Relaxed structures: Pm-3m NbIr3(111) on P-3m1 TiTe2(0001)

4 cells of NbIr3(111) on 9 of TiTe2(0001), with [1-10] along [11-20]; the film is strained by +3.2% and +3.2% in the plane and −1.2% along its normal. The learned potential PET-MAD placed the film on the substrate, for up to three pairs of terminations. DFT then relaxed up to 6 Å on each side of the interface, with the rest of the substrate held and the rest of the film rigid, and the same atoms of each slab alone.

The interface (72 Ir, 24 Nb, 36 Te and 18 Ti atoms), relaxed in r2SCAN+rVV10:
150
Lattice="11.347 0 0 -5.6735 9.8268 0 0 0 38.4" pbc="T T F"
Te 1.885 1.087 7.483
Te 5.667 1.087 7.483
Te 9.449 1.087 7.483
Te -0.006 4.363 7.483
Te 3.776 4.363 7.483
Te 7.558 4.363 7.483
Te -1.898 7.639 7.483
Te 1.885 7.639 7.483
Te 5.667 7.639 7.483
Ti 1.88 3.262 9.2
Ti 5.663 3.262 9.2
Ti 9.445 3.262 9.2
Ti -0.011 6.538 9.2
Ti 3.771 6.538 9.2
Ti 7.554 6.538 9.2
Ti -1.902 9.813 9.2
Ti 1.88 9.813 9.2
Ti 5.662 9.813 9.2
Te -0.007 2.182 10.908
Te 3.775 2.182 10.908
Te 7.557 2.182 10.908
Te -1.899 5.458 10.908
Te 1.884 5.458 10.908
Te 5.666 5.458 10.908
Te -3.79 8.733 10.908
Te -0.007 8.733 10.908
Te 3.775 8.733 10.908
Te -0.031 4.352 14.019
Te 1.863 0.969 14.143
Te 9.444 1.023 14.112
Te 5.628 1.07 14.143
Te 3.816 4.328 14.066
Te 7.5 4.399 14.105
Te -2.013 7.684 14.133
Te 1.871 7.694 14.076
Te 5.696 7.661 14.165
Ti 1.898 3.201 15.634
Ti 9.404 3.254 15.648
Ti -0.077 6.589 15.637
Ti 3.758 6.542 15.666
Ti 7.495 0.041 15.81
Ti 5.681 3.217 15.804
Ti 3.813 0.012 15.9
Ti 11.266 0.023 15.854
Ti 7.53 6.494 15.857
Te 1.814 5.424 17.221
Te -0.039 2.294 17.405
Te -1.821 5.381 17.41
Te 3.744 2.234 17.546
Te 7.623 2.226 17.528
Te 5.524 5.4 17.537
Te 3.648 8.637 17.539
Te 0.022 8.678 17.557
Te -3.774 8.733 17.732
Ir 1.483 0.277 20.017
Nb 4.327 0.299 19.981
Ir 7.151 0.286 20.004
Nb 10.032 0.31 20.015
Ir 0.088 2.747 19.976
Ir 8.554 2.74 20.002
Ir 2.914 2.768 19.993
Ir 5.732 2.756 20.003
Ir -1.352 5.236 19.977
Nb 1.5 5.221 20.008
Ir 4.362 5.24 20
Nb 7.186 5.234 20.02
Ir -2.789 7.683 20.021
Ir 0.08 7.672 19.999
Ir 2.947 7.687 19.998
Ir 5.775 7.686 20.043
Ir 0.06 1.107 22.15
Ir 2.924 1.104 22.139
Ir 5.714 1.105 22.117
Ir 8.608 1.106 22.129
Nb -1.341 3.58 22.069
Ir 1.496 3.599 22.126
Nb 4.332 3.58 22.08
Ir 7.164 3.611 22.129
Ir -2.783 6.032 22.149
Ir 0.091 6.026 22.127
Ir 2.896 6.03 22.118
Nb -4.179 8.493 22.111
Ir -1.355 8.522 22.137
Nb 1.496 8.491 22.079
Ir 4.338 8.529 22.15
Ir 5.779 6.029 22.153
Nb 1.493 1.949 24.408
Ir 4.333 1.942 24.351
Nb 7.168 1.942 24.413
Ir 9.994 1.942 24.358
Ir 0.08 4.403 24.36
Ir 2.906 4.404 24.361
Ir 5.748 4.398 24.356
Ir 8.581 4.393 24.358
Ir 1.492 6.847 24.358
Nb -1.337 6.852 24.409
Nb 4.329 6.854 24.413
Ir 7.166 6.852 24.371
Ir -2.761 9.313 24.363
Ir 0.076 9.316 24.351
Ir 2.912 9.315 24.357
Ir 5.746 9.314 24.37
Ir 1.493 0.305 26.562
Nb 4.328 0.304 26.562
Ir 7.166 0.305 26.562
Nb 10.002 0.304 26.562
Ir 0.073 2.76 26.561
Ir 2.911 2.763 26.562
Ir 5.746 2.76 26.561
Ir 8.585 2.763 26.562
Ir -1.344 5.218 26.562
Nb 1.492 5.218 26.562
Ir 4.329 5.218 26.562
Nb 7.165 5.218 26.562
Ir -2.764 7.674 26.561
Ir 0.074 7.676 26.562
Ir 2.909 7.674 26.561
Ir 5.748 7.676 26.562
Ir 0.078 1.127 28.796
Ir 2.904 1.125 28.798
Ir 5.752 1.127 28.796
Ir 8.577 1.125 28.798
Nb -1.35 3.582 28.84
Ir 1.491 3.574 28.797
Nb 4.323 3.582 28.84
Ir 7.165 3.574 28.797
Ir -2.758 6.04 28.796
Ir 0.067 6.038 28.798
Ir 2.915 6.04 28.796
Ir 5.74 6.038 28.798
Nb -4.187 8.495 28.84
Ir -1.346 8.487 28.797
Nb 1.486 8.495 28.84
Ir 4.328 8.487 28.797
Nb 1.495 1.942 30.928
Nb 7.168 1.942 30.928
Ir 4.33 1.998 30.937
Ir 10.004 1.998 30.937
Ir 0.025 4.365 30.937
Ir 2.958 4.369 30.937
Ir 5.698 4.365 30.937
Ir 8.632 4.369 30.937
Nb -1.342 6.856 30.928
Ir 1.494 6.911 30.937
Nb 4.332 6.856 30.928
Ir 7.167 6.911 30.937
Ir -2.812 9.279 30.937
Ir 0.122 9.282 30.937
Ir 2.861 9.279 30.937
Ir 5.795 9.282 30.937

The strained slab of Pm-3m NbIr3(111) alone (72 Ir and 24 Nb atoms), relaxed in r2SCAN+rVV10:
96
Lattice="11.347 0 0 -5.6735 9.8268 0 0 0 24" pbc="T T F"
Ir 1.487 0.24 6.548
Ir 7.16 0.24 6.548
Ir 0.018 2.778 6.546
Ir 2.951 2.775 6.548
Ir 5.691 2.778 6.546
Ir 8.624 2.775 6.548
Ir -1.35 5.153 6.548
Ir 4.324 5.153 6.548
Ir -2.819 7.691 6.546
Ir 0.114 7.688 6.548
Ir 2.855 7.691 6.546
Ir 5.788 7.688 6.548
Nb 4.329 0.289 6.556
Nb 10.002 0.289 6.556
Nb 1.492 5.202 6.556
Nb 7.166 5.202 6.556
Nb -1.357 3.572 8.619
Nb 4.316 3.572 8.619
Nb -4.194 8.485 8.619
Nb 1.479 8.485 8.619
Ir 0.051 1.108 8.676
Ir 2.911 1.108 8.677
Ir 5.725 1.108 8.676
Ir 8.584 1.108 8.677
Ir 1.481 3.585 8.676
Ir 7.154 3.585 8.676
Ir -2.786 6.021 8.676
Ir 0.074 6.021 8.677
Ir 2.888 6.021 8.676
Ir 5.747 6.021 8.677
Ir -1.356 8.498 8.676
Ir 4.318 8.498 8.676
Nb 1.486 1.93 10.924
Ir 4.319 1.921 10.897
Nb 7.16 1.93 10.924
Ir 9.993 1.921 10.897
Ir 0.074 4.394 10.897
Ir 2.897 4.391 10.896
Ir 5.747 4.394 10.897
Ir 8.57 4.391 10.896
Nb -1.351 6.844 10.924
Ir 1.483 6.834 10.897
Nb 4.323 6.844 10.924
Ir 7.156 6.834 10.897
Ir -2.763 9.308 10.897
Ir 0.06 9.305 10.896
Ir 2.911 9.308 10.897
Ir 5.734 9.305 10.896
Ir 1.482 0.295 13.099
Nb 4.318 0.295 13.098
Ir 7.155 0.295 13.099
Nb 9.991 0.295 13.098
Ir 0.062 2.751 13.097
Ir 2.901 2.753 13.098
Ir 5.736 2.751 13.097
Ir 8.574 2.753 13.098
Ir -1.355 5.209 13.099
Nb 1.481 5.208 13.098
Ir 4.319 5.209 13.099
Nb 7.155 5.208 13.098
Ir -2.775 7.664 13.097
Ir 0.064 7.667 13.098
Ir 2.899 7.664 13.097
Ir 5.737 7.667 13.098
Ir 0.068 1.118 15.332
Ir 2.893 1.115 15.334
Ir 5.741 1.118 15.332
Ir 8.567 1.115 15.334
Ir 1.481 3.564 15.333
Ir 7.154 3.564 15.333
Ir -2.769 6.031 15.332
Ir 0.056 6.029 15.334
Ir 2.905 6.031 15.332
Ir 5.73 6.029 15.334
Ir -1.356 8.478 15.333
Ir 4.317 8.478 15.333
Nb -1.361 3.572 15.376
Nb 4.312 3.572 15.376
Nb -4.198 8.485 15.376
Nb 1.476 8.485 15.376
Nb 1.484 1.933 17.464
Nb 7.158 1.933 17.464
Ir 4.32 1.988 17.474
Ir 9.993 1.988 17.474
Ir 0.014 4.356 17.474
Ir 2.948 4.359 17.474
Ir 5.688 4.356 17.474
Ir 8.621 4.359 17.474
Nb -1.353 6.846 17.464
Nb 4.321 6.846 17.464
Ir 1.483 6.902 17.474
Ir 7.156 6.902 17.474
Ir -2.823 9.269 17.474
Ir 0.111 9.273 17.474
Ir 2.851 9.269 17.474
Ir 5.784 9.273 17.474
